Relaxed point defects in BiTaO4 (P-1)

Each is one defect in a periodic cell, named by the atoms that it adds and removes. Nearby atoms may have rearranged, and its site needn't be the most stable one. Unless it was free, the lattice is the bulk crystal's, which may come from another functional.

One interstitial Cu atom (Bi12CuO48Ta12, charge -1), loosely relaxed in r2SCAN:
73
Lattice="-5.6038 -1.6918 7.6245 -6.0509 7.6861 -0.0129 -5.1166 -5.9762 -7.5901" pbc="T T T"
O -9.035 -0.855 -7.2
O -5.442 -5.2 -6.501
Ta -6.737 -3.747 -6.175
O -8.461 -2.993 -5.531
Ta -9.471 -1.338 -5.287
O -10.685 0.278 -5.109
O -7.967 -0.195 -4.853
Bi -9.994 2.274 -4.613
O -6.352 -4.218 -4.171
O -9.694 -1.724 -3.418
O -4.205 -1.686 -3.333
Bi -6.663 -0.652 -2.957
Bi -12.175 -0.736 -2.95
O -8.248 -5.702 -2.76
O -8.661 1.873 -2.785
O -11.569 1.335 -2.529
O -5.975 1.33 -2.458
Ta -6.679 -4.7 -2.351
Ta -7.118 3.018 -2.332
O -8.203 4.645 -2.083
O -7.706 -3.033 -2
O -10.948 -3.417 -1.815
O -4.951 -3.852 -1.657
O -5.451 3.758 -1.602
Ta -9.417 -2.251 -1.495
Ta -3.854 -2.342 -1.389
O -13.646 -0.865 -1.36
O -8.218 -0.516 -1.328
O -2.645 -0.571 -1.184
O -10.768 -0.828 -1.069
O -5.267 -0.982 -1.04
Bi -9.725 1.141 -0.865
Bi -4.138 1.099 -0.893
Bi -9.338 -6.359 -0.799
O -13.126 2.477 -0.383
O -7.66 2.554 -0.385
Cu -10.172 -4.23 0.139
O -9.165 -2.487 0.438
O -9.558 5.103 0.457
Bi -12.585 -1.062 0.868
Bi -6.94 -1.077 0.88
Bi -7.434 6.496 0.902
O -5.882 0.937 1.034
O -11.41 0.949 1.132
O -8.503 0.539 1.315
O -14.006 0.547 1.446
O -2.876 0.514 1.382
Ta -12.833 2.326 1.502
Ta -7.291 2.306 1.473
O -11.722 3.842 1.688
O -6.106 3.763 1.729
O -11.282 -3.834 1.771
O -8.458 -4.599 2.177
O -8.975 3.046 2.16
O -5.142 -1.32 2.441
Ta -10.042 4.7 2.42
Ta -9.501 -2.919 2.483
O -10.735 -1.349 2.574
O -7.983 -1.855 2.761
Bi -4.445 0.684 2.937
O -8.515 5.768 2.888
Bi -10.026 0.665 2.987
O -6.898 1.589 3.354
O -12.382 1.767 3.465
O -10.489 4.311 4.243
Bi -6.7 -2.293 4.811
O -8.658 -0.06 4.807
O -5.944 -0.282 5.226
Ta -7.27 1.285 5.21
O -8.561 2.674 5.225
Ta -9.981 3.693 6.157
O -11.528 4.793 6.6
O -7.721 0.833 7.192

One interstitial Cu atom (Bi12CuO48Ta12, atomic moments summing to 0.8 μB), loosely relaxed in r2SCAN:
73
Lattice="-5.6038 -1.6918 7.6245 -6.0509 7.6861 -0.0129 -5.1166 -5.9762 -7.5901" pbc="T T T"
O -9.041 -0.85 -7.195
O -5.448 -5.142 -6.488
Ta -6.818 -3.749 -6.119
O -8.523 -3.001 -5.505
Ta -9.513 -1.312 -5.284
O -10.71 0.304 -5.108
O -7.98 -0.209 -4.844
Bi -10.024 2.314 -4.628
O -6.394 -4.221 -4.151
O -9.763 -1.711 -3.415
O -4.217 -1.713 -3.357
Bi -6.639 -0.641 -2.969
Bi -12.226 -0.682 -2.945
O -8.671 1.894 -2.784
O -8.242 -5.737 -2.725
O -5.96 1.346 -2.467
O -11.557 1.36 -2.516
Ta -6.688 -4.682 -2.32
Ta -7.127 3.016 -2.337
O -8.185 4.659 -2.07
O -7.698 -3.009 -2.008
O -10.737 -3.603 -1.77
O -4.957 -3.846 -1.641
O -5.437 3.788 -1.627
Ta -9.401 -2.194 -1.51
Ta -3.851 -2.334 -1.4
O -8.222 -0.485 -1.353
O -13.732 -0.706 -1.347
O -2.64 -0.558 -1.218
O -10.797 -0.856 -1.056
O -5.251 -0.962 -1.046
Bi -4.15 1.093 -0.881
Bi -9.726 1.157 -0.881
Bi -9.288 -6.482 -0.824
O -7.111 -5.205 -0.366
O -7.652 2.54 -0.389
Cu -10.207 -4.244 0.042
O -9.124 -2.515 0.422
O -9.552 5.11 0.448
Bi -12.593 -1.078 0.883
Bi -6.947 -1.092 0.897
Bi -7.445 6.526 0.896
O -11.433 0.933 1.129
O -5.877 0.933 1.059
O -8.492 0.525 1.329
O -14.039 0.531 1.413
O -2.9 0.501 1.385
Ta -12.838 2.317 1.505
Ta -7.284 2.304 1.474
O -11.253 -3.908 1.729
O -11.726 3.828 1.678
O -6.133 3.789 1.705
O -8.487 -4.636 2.152
O -8.98 3.023 2.153
Ta -10.038 4.681 2.399
Ta -9.503 -2.949 2.454
O -10.752 -1.382 2.549
O -5.165 -1.354 2.464
O -7.994 -1.871 2.776
O -8.52 5.777 2.861
Bi -10.035 0.646 2.959
Bi -4.474 0.65 2.97
O -6.874 1.631 3.385
O -12.406 1.763 3.458
O -10.444 4.264 4.23
Bi -6.683 -2.337 4.788
O -8.665 0.018 4.824
O -5.931 -0.32 5.202
Ta -7.234 1.257 5.227
O -8.385 2.787 5.362
Ta -9.955 3.677 6.152
O -11.44 4.899 6.593
O -7.677 0.828 7.22

One interstitial Cu atom (Bi12CuO48Ta12, charge +2, atomic moments summing to 1 μB), loosely relaxed in r2SCAN:
73
Lattice="-5.6038 -1.6918 7.6245 -6.0509 7.6861 -0.0129 -5.1166 -5.9762 -7.5901" pbc="T T T"
O -9.058 -0.829 -7.204
O -5.408 -5.126 -6.46
Ta -6.858 -3.852 -5.964
O -5.678 -2.26 -5.751
O -8.57 -3.032 -5.534
Ta -9.533 -1.32 -5.329
O -10.739 0.288 -5.078
O -8.001 -0.237 -4.841
Bi -10.03 2.306 -4.619
O -6.407 -4.249 -4.111
O -9.824 -1.767 -3.44
O -4.256 -1.722 -3.352
Bi -6.596 -0.631 -3.001
Bi -12.237 -0.627 -2.945
O -8.644 1.869 -2.782
O -8.215 -5.785 -2.711
O -11.527 1.389 -2.482
O -5.922 1.354 -2.428
Ta -7.134 2.994 -2.341
Ta -6.685 -4.692 -2.223
O -8.169 4.658 -2.089
O -7.656 -2.986 -2.016
O -10.545 -3.758 -1.795
O -4.954 -3.837 -1.616
Ta -9.364 -2.16 -1.59
O -5.429 3.836 -1.646
Ta -3.824 -2.333 -1.414
O -8.228 -0.508 -1.353
O -13.809 -0.536 -1.318
O -2.635 -0.544 -1.289
O -10.816 -0.887 -1.089
O -5.229 -0.937 -1.024
Bi -9.723 1.145 -0.885
Bi -4.203 1.06 -0.861
Bi -9.226 -6.629 -0.844
O -7.634 2.535 -0.409
O -7.165 -5.183 -0.347
O -12.482 -5.011 -0.296
Cu -10.919 -3.856 0.038
O -9.353 -2.698 0.37
O -9.519 5.116 0.431
Bi -12.597 -1.069 0.912
Bi -6.895 -1.092 0.893
Bi -7.427 6.504 0.909
O -11.445 0.93 1.108
O -5.871 0.905 1.063
O -8.465 0.511 1.326
O -14.062 0.52 1.386
O -2.878 0.469 1.386
Ta -7.278 2.3 1.447
Ta -12.844 2.315 1.538
O -11.722 3.816 1.668
O -6.153 3.807 1.652
O -8.984 2.994 2.111
O -8.498 -4.654 2.167
Ta -10.018 4.658 2.362
Ta -9.503 -2.98 2.465
O -5.18 -1.388 2.461
O -10.777 -1.399 2.555
O -8.018 -1.873 2.76
O -8.507 5.782 2.803
Bi -10.034 0.634 2.909
Bi -4.498 0.598 3.033
O -12.399 1.736 3.443
O -6.848 1.69 3.388
O -10.351 4.227 4.206
Bi -6.672 -2.362 4.754
O -8.687 0.146 4.897
O -5.93 -0.329 5.11
Ta -7.2 1.254 5.192
O -8.205 2.928 5.498
Ta -9.911 3.645 6.11
O -11.311 5.03 6.538

One interstitial Ag atom (AgBi12O48Ta12, charge +1), loosely relaxed in r2SCAN:
73
Lattice="-5.6038 -1.6918 7.6245 -6.0509 7.6861 -0.0129 -5.1166 -5.9762 -7.5901" pbc="T T T"
O -9.084 -0.855 -7.216
O -5.467 -5.029 -6.468
Ta -6.908 -3.679 -6.061
O -8.62 -2.982 -5.482
Ta -9.58 -1.266 -5.307
O -10.792 0.338 -5.125
O -8.041 -0.169 -4.849
Bi -10.082 2.347 -4.678
O -6.436 -4.205 -4.142
O -4.247 -1.712 -3.372
O -9.829 -1.635 -3.419
Bi -12.204 -0.65 -3.015
Bi -6.703 -0.633 -2.971
O -8.23 -5.818 -2.778
O -8.731 1.893 -2.773
O -11.563 1.382 -2.526
O -6.014 1.357 -2.469
Ta -6.719 -4.679 -2.313
Ta -7.216 2.994 -2.348
O -8.212 4.678 -2.061
O -7.768 -3.025 -2.014
O -10.668 -3.652 -1.84
O -5.466 3.773 -1.668
O -5.007 -3.824 -1.641
Ta -9.456 -2.18 -1.515
Ta -3.889 -2.316 -1.421
O -13.775 -0.654 -1.389
O -8.264 -0.476 -1.354
O -2.673 -0.529 -1.272
O -10.876 -0.855 -1.083
O -5.284 -0.932 -1.064
Bi -9.138 -6.795 -0.963
Bi -4.229 1.095 -0.892
Bi -9.781 1.159 -0.885
O -7.171 -5.216 -0.396
O -7.679 2.545 -0.402
Ag -10.096 -4.594 0.086
O -9.194 -2.412 0.431
O -9.579 5.15 0.428
Bi -12.569 -1.104 0.928
Bi -7.026 -1.089 0.895
Bi -7.539 6.591 0.89
O -11.488 0.944 1.125
O -5.918 0.937 1.055
O -14.098 0.512 1.331
O -8.529 0.53 1.342
O -2.942 0.532 1.391
Ta -12.895 2.314 1.492
Ta -7.313 2.314 1.467
O -11.773 3.815 1.652
O -6.192 3.82 1.703
O -11.399 -3.806 1.845
O -8.592 -4.613 2.051
O -9.037 3.012 2.098
Ta -10.076 4.679 2.366
Ta -9.585 -2.896 2.453
O -5.215 -1.377 2.478
O -10.799 -1.317 2.567
O -8.044 -1.861 2.807
O -8.547 5.778 2.794
Bi -4.541 0.632 2.984
Bi -10.062 0.722 2.953
O -6.927 1.663 3.385
O -12.534 1.772 3.432
O -10.42 4.209 4.195
Bi -6.727 -2.371 4.737
O -8.737 0.113 4.841
O -5.973 -0.344 5.132
Ta -7.229 1.23 5.23
O -8.299 2.866 5.427
Ta -9.95 3.579 6.105
O -11.346 4.969 6.527
O -7.623 0.877 7.24

One interstitial Ag atom (AgBi12O48Ta12, charge +3), loosely relaxed in r2SCAN:
73
Lattice="-5.6038 -1.6918 7.6245 -6.0509 7.6861 -0.0129 -5.1166 -5.9762 -7.5901" pbc="T T T"
O -9.068 -0.816 -7.205
O -5.417 -5.082 -6.55
Ta -6.77 -3.699 -6.145
O -8.495 -2.979 -5.511
Ta -9.587 -1.387 -5.323
O -10.86 0.228 -5.165
O -8.145 -0.142 -4.812
Bi -10.078 2.135 -4.716
O -6.335 -4.216 -4.231
O -4.173 -1.86 -3.509
O -9.95 -1.812 -3.468
Bi -6.778 -0.681 -3.02
Bi -12.32 -0.611 -2.966
O -8.184 -5.811 -2.793
O -8.713 1.926 -2.754
O -5.98 1.329 -2.56
O -11.518 1.397 -2.548
Ta -6.696 -4.647 -2.412
Ta -7.11 2.817 -2.155
O -7.773 -3.014 -2.147
O -8.211 4.616 -1.913
O -5.454 3.834 -1.665
O -10.61 -3.794 -1.574
O -5.032 -3.793 -1.646
Ta -9.503 -2.262 -1.585
O -8.31 -0.502 -1.466
Ta -3.994 -2.25 -1.339
O -13.849 -0.513 -1.312
O -2.707 -0.531 -1.348
O -10.896 -0.913 -1.124
O -5.337 -0.925 -1.123
Bi -9.81 1.107 -0.951
Bi -9.257 -6.538 -0.867
Bi -4.05 1.141 -0.872
O -7.152 -5.16 -0.468
O -7.631 2.426 -0.373
O -9.131 -2.407 0.357
O -9.63 5.175 0.443
Bi -12.715 -1.131 0.837
Bi -6.968 -1.111 0.934
Bi -7.498 6.542 0.852
O -11.451 0.926 1.093
O -5.879 0.907 1.107
O -14.078 0.537 1.291
O -2.906 0.521 1.301
Ta -12.784 2.264 1.314
O -8.456 0.5 1.464
O -11.316 -3.82 1.621
Ta -7.255 2.257 1.567
O -11.735 3.792 1.628
O -6.144 3.787 1.561
O -8.572 -4.616 1.883
Ta -9.67 -2.809 2.14
O -8.996 3.012 2.116
Ta -10.057 4.647 2.384
O -5.248 -1.402 2.544
O -10.785 -1.316 2.541
O -8.05 -1.942 2.749
O -8.572 5.808 2.755
Bi -4.442 0.604 2.953
Bi -10.001 0.702 3.002
O -6.818 1.83 3.456
O -12.625 1.856 3.476
Ag -8.174 -4.691 3.805
O -10.403 4.226 4.21
Bi -6.665 -2.155 4.676
O -8.65 0.185 4.794
O -5.924 -0.231 5.126
Ta -7.174 1.389 5.305
O -8.248 2.996 5.514
Ta -9.989 3.7 6.129
O -11.336 5.083 6.535
O -7.696 0.803 7.184

One interstitial Ag atom (AgBi12O48Ta12, charge -1), loosely relaxed in r2SCAN:
73
Lattice="-5.6038 -1.6918 7.6245 -6.0509 7.6861 -0.0129 -5.1166 -5.9762 -7.5901" pbc="T T T"
O -9.208 -0.86 -7.17
O -5.418 -5.103 -6.512
Ta -6.817 -3.676 -6.106
O -8.078 -2.537 -5.262
Ta -9.798 -1.497 -5.32
O -10.882 0.306 -5.084
O -8.322 -0.002 -4.738
Bi -10.065 2.245 -4.682
O -6.353 -4.287 -4.183
O -10.084 -1.856 -3.465
O -4.186 -1.864 -3.452
Bi -6.893 -0.652 -3.093
Bi -12.348 -0.681 -2.908
O -8.325 -5.749 -2.745
O -8.873 2.007 -2.615
O -11.675 1.343 -2.467
O -6.137 1.325 -2.537
Ta -6.799 -4.689 -2.365
Ta -7.254 2.962 -2.305
O -7.841 -3.019 -2.104
O -8.172 4.689 -1.889
O -5.495 3.793 -1.669
O -10.682 -3.844 -1.619
O -5.098 -3.794 -1.637
Ta -9.558 -2.307 -1.477
Ta -3.906 -2.329 -1.504
O -8.482 -0.5 -1.536
O -2.764 -0.521 -1.368
O -13.96 -0.555 -1.345
O -10.99 -0.96 -1.069
O -5.323 -0.977 -1.139
Bi -9.941 1.111 -0.867
Bi -4.2 1.085 -0.873
Bi -9.367 -6.604 -0.848
O -7.2 -5.135 -0.383
O -7.555 2.431 -0.347
O -9.148 -2.47 0.378
O -3.737 -2.536 0.447
Bi -6.411 -1.851 0.774
Bi -12.771 -1.222 1.011
Bi -7.456 6.489 0.958
O -6.206 0.454 1.114
Ag -8.505 -0.094 1.2
O -14.198 0.483 1.234
O -11.651 0.799 1.179
O -2.99 0.609 1.369
O -11.14 -3.959 1.498
Ta -12.967 2.214 1.469
Ta -7.068 2.348 1.479
O -5.091 2.563 1.628
O -6.636 4.271 1.603
O -11.738 3.685 1.689
O -8.609 -4.709 2.005
O -8.901 2.977 2.098
Ta -9.608 -3.049 2.336
Ta -9.956 4.518 2.395
O -5.227 -1.564 2.544
O -7.98 -2.007 2.639
O -10.89 -1.497 2.634
O -8.629 5.815 2.817
Bi -4.619 0.581 2.864
Bi -10.229 0.647 3.077
O -6.947 1.715 3.454
O -12.758 1.758 3.469
O -10.411 4.128 4.21
Bi -6.778 -2.391 4.693
O -8.814 0.169 4.859
O -6.094 -0.381 5.162
Ta -7.247 1.272 5.29
O -8.28 2.937 5.569
Ta -10.015 3.629 6.152
O -11.42 5 6.541
O -7.782 0.786 7.232

One interstitial Ag atom (AgBi12O48Ta12, charge -3), loosely relaxed in r2SCAN:
73
Lattice="-5.6038 -1.6918 7.6245 -6.0509 7.6861 -0.0129 -5.1166 -5.9762 -7.5901" pbc="T T T"
O -9.006 -0.804 -7.193
O -5.454 -5.144 -6.474
Ta -6.818 -3.742 -6.144
O -8.437 -2.938 -5.423
Ta -9.594 -1.39 -5.267
O -10.843 0.255 -5.063
O -8.124 -0.154 -4.768
Bi -10.078 2.254 -4.59
O -6.469 -4.332 -4.192
O -10.083 -1.884 -3.494
O -4.314 -1.874 -3.419
Bi -6.741 -0.67 -3.065
Bi -12.353 -0.626 -2.997
O -8.327 -5.737 -2.615
O -8.834 1.913 -2.641
O -11.617 1.38 -2.518
O -6.12 1.302 -2.405
Ta -6.742 -4.733 -2.322
Ta -7.245 2.934 -2.3
O -7.769 -3.02 -2.055
O -8.178 4.68 -2.038
O -10.609 -3.904 -1.71
O -5.005 -3.843 -1.732
O -5.493 3.853 -1.695
O -8.443 -0.586 -1.64
Ta -3.87 -2.351 -1.486
Ta -9.545 -2.339 -1.498
O -2.712 -0.556 -1.415
O -13.893 -0.519 -1.298
O -10.959 -1.02 -1.07
O -5.227 -0.925 -1.041
Bi -9.329 -6.62 -0.808
Bi -4.242 1.127 -0.81
Bi -9.665 1.019 -0.674
O -7.719 2.522 -0.359
O -7.149 -5.149 -0.34
O -9.224 -2.603 0.379
O -9.516 5.068 0.389
Bi -6.542 -1.984 0.454
Bi -12.624 -1.172 0.895
Bi -7.541 6.471 0.996
O -11.603 0.812 1.146
O -5.758 1.199 1.137
O -2.983 0.524 1.153
O -5.839 3.785 1.239
O -14.177 0.44 1.318
Ag -8.184 -0.187 1.474
Ta -12.947 2.211 1.526
Ta -7.233 2.493 1.532
O -11.324 -3.934 1.661
O -9.344 2.593 1.755
O -11.685 3.551 1.913
O -8.658 -4.744 2.027
O -5.21 -1.67 2.233
Ta -9.845 4.453 2.336
Ta -9.627 -3.047 2.368
O -7.846 4.198 2.484
O -10.88 -1.502 2.606
O -8.066 -2.073 2.829
Bi -4.434 0.282 2.835
O -8.847 6.274 2.865
Bi -10.142 0.747 3.001
O -7.007 1.743 3.397
O -12.816 1.63 3.467
O -10.186 4.19 4.193
Bi -6.747 -2.447 4.688
O -8.768 0.207 4.853
O -6.05 -0.419 5.079
Ta -7.214 1.249 5.235
O -8.2 2.944 5.578
Ta -9.932 3.642 6.163
O -11.347 4.997 6.53
O -7.655 0.802 7.2

One interstitial Ag atom (AgBi12O48Ta12, charge -2, atomic moments summing to 0.8 μB), loosely relaxed in r2SCAN:
73
Lattice="-5.6038 -1.6918 7.6245 -6.0509 7.6861 -0.0129 -5.1166 -5.9762 -7.5901" pbc="T T T"
O -9.022 -0.792 -7.188
O -5.466 -5.16 -6.47
Ta -6.823 -3.746 -6.155
O -8.43 -2.952 -5.41
Ta -9.583 -1.399 -5.258
O -10.845 0.244 -5.058
O -8.101 -0.183 -4.771
Bi -10.1 2.26 -4.605
O -6.446 -4.312 -4.179
O -10.063 -1.868 -3.477
O -4.307 -1.882 -3.428
Bi -6.747 -0.692 -3.018
Bi -12.356 -0.611 -2.985
O -8.812 1.928 -2.675
O -8.329 -5.713 -2.609
O -11.608 1.404 -2.491
O -6.096 1.296 -2.415
Ta -6.75 -4.71 -2.322
Ta -7.222 2.929 -2.294
O -8.156 4.681 -2.053
O -7.764 -2.991 -2.049
O -10.622 -3.886 -1.694
O -5.474 3.836 -1.679
O -5.058 -3.781 -1.63
O -8.422 -0.562 -1.573
Ta -9.551 -2.33 -1.493
Ta -3.834 -2.336 -1.515
O -2.738 -0.545 -1.446
O -13.903 -0.508 -1.306
O -10.949 -1 -1.074
O -5.264 -0.976 -1.014
Bi -9.339 -6.611 -0.819
Bi -4.24 1.1 -0.818
Bi -9.716 1.052 -0.713
O -7.727 2.534 -0.362
O -7.174 -5.127 -0.322
O -9.193 -2.621 0.377
O -9.556 5.08 0.381
Bi -6.539 -2.114 0.514
Bi -12.638 -1.196 0.896
Bi -7.539 6.457 1.023
O -11.592 0.802 1.126
O -5.859 1.102 1.134
O -2.992 0.524 1.156
O -14.162 0.428 1.338
O -5.808 3.728 1.259
Ag -8.129 -0.137 1.426
Ta -12.947 2.178 1.527
Ta -7.256 2.501 1.535
O -11.306 -3.949 1.629
O -9.351 2.595 1.796
O -11.713 3.603 1.813
O -8.645 -4.777 2.063
O -5.232 -1.661 2.256
Ta -9.848 4.466 2.336
Ta -9.624 -3.066 2.352
O -7.844 4.242 2.438
O -10.849 -1.513 2.589
O -8.03 -2.096 2.752
Bi -4.448 0.301 2.831
O -8.868 6.284 2.877
Bi -10.145 0.677 2.988
O -7.015 1.776 3.406
O -12.679 1.663 3.475
O -10.219 4.167 4.177
Bi -6.728 -2.426 4.671
O -8.773 0.212 4.849
O -6.045 -0.395 5.068
Ta -7.223 1.269 5.237
O -8.201 2.966 5.582
Ta -9.941 3.642 6.163
O -11.357 5.001 6.51
O -7.675 0.801 7.196

One interstitial Ag atom (AgBi12O48Ta12, atomic moments summing to 0.8 μB), loosely relaxed in r2SCAN:
73
Lattice="-5.6038 -1.6918 7.6245 -6.0509 7.6861 -0.0129 -5.1166 -5.9762 -7.5901" pbc="T T T"
O -9.054 -0.865 -7.208
O -5.497 -5.107 -6.451
Ta -6.858 -3.691 -6.098
O -8.569 -2.982 -5.495
Ta -9.539 -1.276 -5.291
O -10.734 0.331 -5.14
O -8.004 -0.178 -4.851
Bi -10.045 2.339 -4.684
O -6.406 -4.165 -4.148
O -4.224 -1.674 -3.351
O -9.766 -1.639 -3.412
Bi -12.208 -0.678 -2.979
Bi -6.69 -0.632 -2.968
O -8.22 -5.747 -2.819
O -8.709 1.899 -2.791
O -6.009 1.346 -2.452
O -11.573 1.372 -2.541
Ta -7.186 3.003 -2.355
Ta -6.692 -4.664 -2.333
O -8.206 4.676 -2.084
O -7.759 -3.026 -1.984
O -10.778 -3.54 -1.843
O -4.974 -3.824 -1.667
O -5.456 3.752 -1.641
Ta -9.45 -2.183 -1.501
Ta -3.871 -2.314 -1.4
O -13.696 -0.754 -1.345
O -8.245 -0.469 -1.346
O -2.658 -0.542 -1.237
Bi -9.233 -6.731 -1.089
O -5.271 -0.944 -1.05
O -10.834 -0.817 -1.077
Bi -4.197 1.099 -0.887
Bi -9.77 1.175 -0.879
O -13.142 2.482 -0.41
O -7.686 2.574 -0.396
Ag -9.994 -4.573 0.098
O -9.189 -2.388 0.444
O -9.572 5.124 0.44
Bi -12.576 -1.076 0.898
Bi -7.022 -1.069 0.882
Bi -7.484 6.565 0.889
O -5.915 0.956 1.033
O -11.44 0.955 1.124
O -8.532 0.555 1.316
O -14.052 0.539 1.374
O -2.944 0.546 1.364
Ta -12.869 2.322 1.476
Ta -7.315 2.332 1.464
O -11.746 3.824 1.681
O -6.162 3.811 1.721
O -11.346 -3.811 1.825
O -8.5 -4.564 2.135
O -9.013 3.039 2.139
O -5.186 -1.344 2.444
Ta -10.068 4.707 2.395
Ta -9.567 -2.882 2.468
O -10.784 -1.311 2.593
O -8.031 -1.819 2.792
O -8.534 5.786 2.837
Bi -4.528 0.676 2.929
Bi -10.053 0.721 2.968
O -6.922 1.63 3.362
O -12.451 1.763 3.443
O -10.449 4.27 4.23
Bi -6.741 -2.38 4.744
O -8.708 0.045 4.836
O -5.973 -0.344 5.124
Ta -7.242 1.248 5.216
O -8.414 2.775 5.329
Ta -9.974 3.604 6.137
O -11.455 4.866 6.576
O -7.631 0.877 7.222

One interstitial Ag atom (AgBi12O48Ta12, charge +2, atomic moments summing to 0.9 μB), loosely relaxed in r2SCAN:
73
Lattice="-5.6038 -1.6918 7.6245 -6.0509 7.6861 -0.0129 -5.1166 -5.9762 -7.5901" pbc="T T T"
O -9.08 -0.848 -7.223
O -5.453 -5.037 -6.479
Ta -6.87 -3.679 -6.094
O -8.602 -2.988 -5.504
Ta -9.581 -1.293 -5.351
O -10.802 0.32 -5.104
O -8.067 -0.19 -4.838
Bi -10.086 2.329 -4.681
O -6.452 -4.21 -4.153
O -9.904 -1.718 -3.438
O -4.266 -1.744 -3.373
Bi -12.233 -0.61 -3.049
Bi -6.712 -0.606 -2.949
O -8.235 -5.824 -2.75
O -8.751 1.891 -2.75
O -11.561 1.403 -2.522
O -6.021 1.381 -2.472
Ta -6.733 -4.655 -2.314
Ta -7.236 2.994 -2.327
O -7.782 -3.003 -2.013
O -8.216 4.688 -2.033
O -10.604 -3.744 -1.672
O -5.469 3.784 -1.685
O -5.014 -3.827 -1.635
Ta -9.475 -2.113 -1.581
Ta -3.899 -2.319 -1.404
O -13.798 -0.634 -1.384
O -8.3 -0.459 -1.359
O -2.685 -0.531 -1.295
O -5.285 -0.926 -1.059
O -10.909 -0.843 -1.106
Bi -9.209 -6.83 -0.991
Bi -4.203 1.094 -0.873
Bi -9.829 1.194 -0.901
O -7.156 -5.18 -0.388
O -7.688 2.539 -0.386
Ag -9.746 -4.491 0.089
O -9.251 -2.382 0.426
O -9.582 5.137 0.437
Bi -12.611 -1.111 0.914
Bi -7.005 -1.094 0.922
Bi -7.534 6.579 0.887
O -11.495 0.939 1.131
O -5.907 0.931 1.061
O -14.115 0.501 1.305
O -2.942 0.53 1.338
O -8.496 0.522 1.432
Ta -12.875 2.282 1.488
Ta -7.307 2.305 1.478
O -11.773 3.796 1.678
O -6.193 3.826 1.669
O -11.367 -3.816 1.771
O -8.673 -4.631 1.954
O -9.021 3.012 2.129
Ta -10.081 4.674 2.36
Ta -9.64 -2.863 2.49
O -5.231 -1.384 2.468
O -10.812 -1.304 2.604
O -8.039 -1.916 2.802
O -8.573 5.816 2.787
Bi -4.507 0.626 2.954
Bi -10.058 0.746 2.987
O -6.835 1.718 3.426
O -12.627 1.794 3.437
O -10.398 4.212 4.202
Bi -6.74 -2.409 4.73
O -8.712 0.131 4.813
O -5.964 -0.378 5.141
Ta -7.2 1.217 5.239
O -8.253 2.874 5.455
Ta -9.931 3.564 6.076
O -11.34 4.966 6.53
O -7.614 0.848 7.22

One interstitial S atom (Bi12O48STa12, charge -2), loosely relaxed in r2SCAN:
73
Lattice="-5.6038 -1.6918 7.6245 -6.0509 7.6861 -0.0129 -5.1166 -5.9762 -7.5901" pbc="T T T"
O -9.088 -0.893 -7.247
O -5.414 -5.136 -6.51
Ta -6.822 -3.777 -6.097
O -8.557 -3.048 -5.561
Ta -9.572 -1.35 -5.307
O -10.714 0.276 -5.124
O -8.003 -0.31 -4.908
Bi -10.022 2.295 -4.643
O -6.359 -4.215 -4.17
O -9.922 -1.786 -3.463
O -4.383 -1.688 -3.453
Bi -6.68 -0.503 -2.955
Bi -12.284 -0.61 -2.91
O -8.196 -5.837 -2.807
O -8.66 1.739 -2.817
O -5.942 1.511 -2.47
O -11.524 1.464 -2.442
Ta -6.715 -4.665 -2.325
Ta -7.22 3.095 -2.344
O -8.543 4.505 -2.314
O -7.784 -2.999 -2.155
O -12.888 -2.608 -1.871
O -10.593 -3.83 -1.685
O -5.147 -3.71 -1.575
O -5.936 4.27 -1.572
Ta -9.488 -2.309 -1.526
Ta -3.949 -2.243 -1.465
O -13.883 -0.484 -1.323
O -8.236 -0.535 -1.317
O -2.547 -0.728 -1.156
O -10.815 -0.865 -1.129
O -5.277 -0.814 -1.119
Bi -9.375 -6.569 -0.89
Bi -9.713 1.13 -0.922
Bi -4.191 1.268 -0.915
O -7.235 -5.115 -0.399
O -7.664 2.482 -0.422
O -9.192 -2.562 0.34
O -9.643 5.085 0.38
Bi -12.624 -1.161 0.816
Bi -7.06 -1.173 0.818
Bi -7.462 6.511 0.825
O -11.557 0.913 1.004
O -5.957 0.859 1.141
O -8.516 0.438 1.342
O -14.072 0.444 1.387
O -2.868 0.425 1.46
Ta -7.306 2.244 1.471
Ta -12.955 2.272 1.452
O -11.329 -3.927 1.611
O -6.163 3.743 1.611
O -11.775 3.73 1.686
O -8.687 -4.816 2.048
O -9.084 2.906 1.972
Ta -9.635 -3.067 2.303
Ta -10.049 4.619 2.299
O -10.782 -1.388 2.409
O -7.938 -2.266 2.54
O -5.18 -1.452 2.529
O -8.492 5.645 2.698
Bi -10.18 0.714 2.855
Bi -4.513 0.563 3.027
O -12.521 1.732 3.405
O -7.02 1.827 3.47
O -10.202 4.134 4.166
S -8.531 -0.567 4.492
Bi -6.635 -2.356 4.735
O -5.866 -0.278 5.093
Ta -7.286 1.466 5.341
O -9.341 1.686 5.516
Ta -9.821 3.585 6.058
O -11.255 5.095 6.506
O -7.581 0.695 7.198
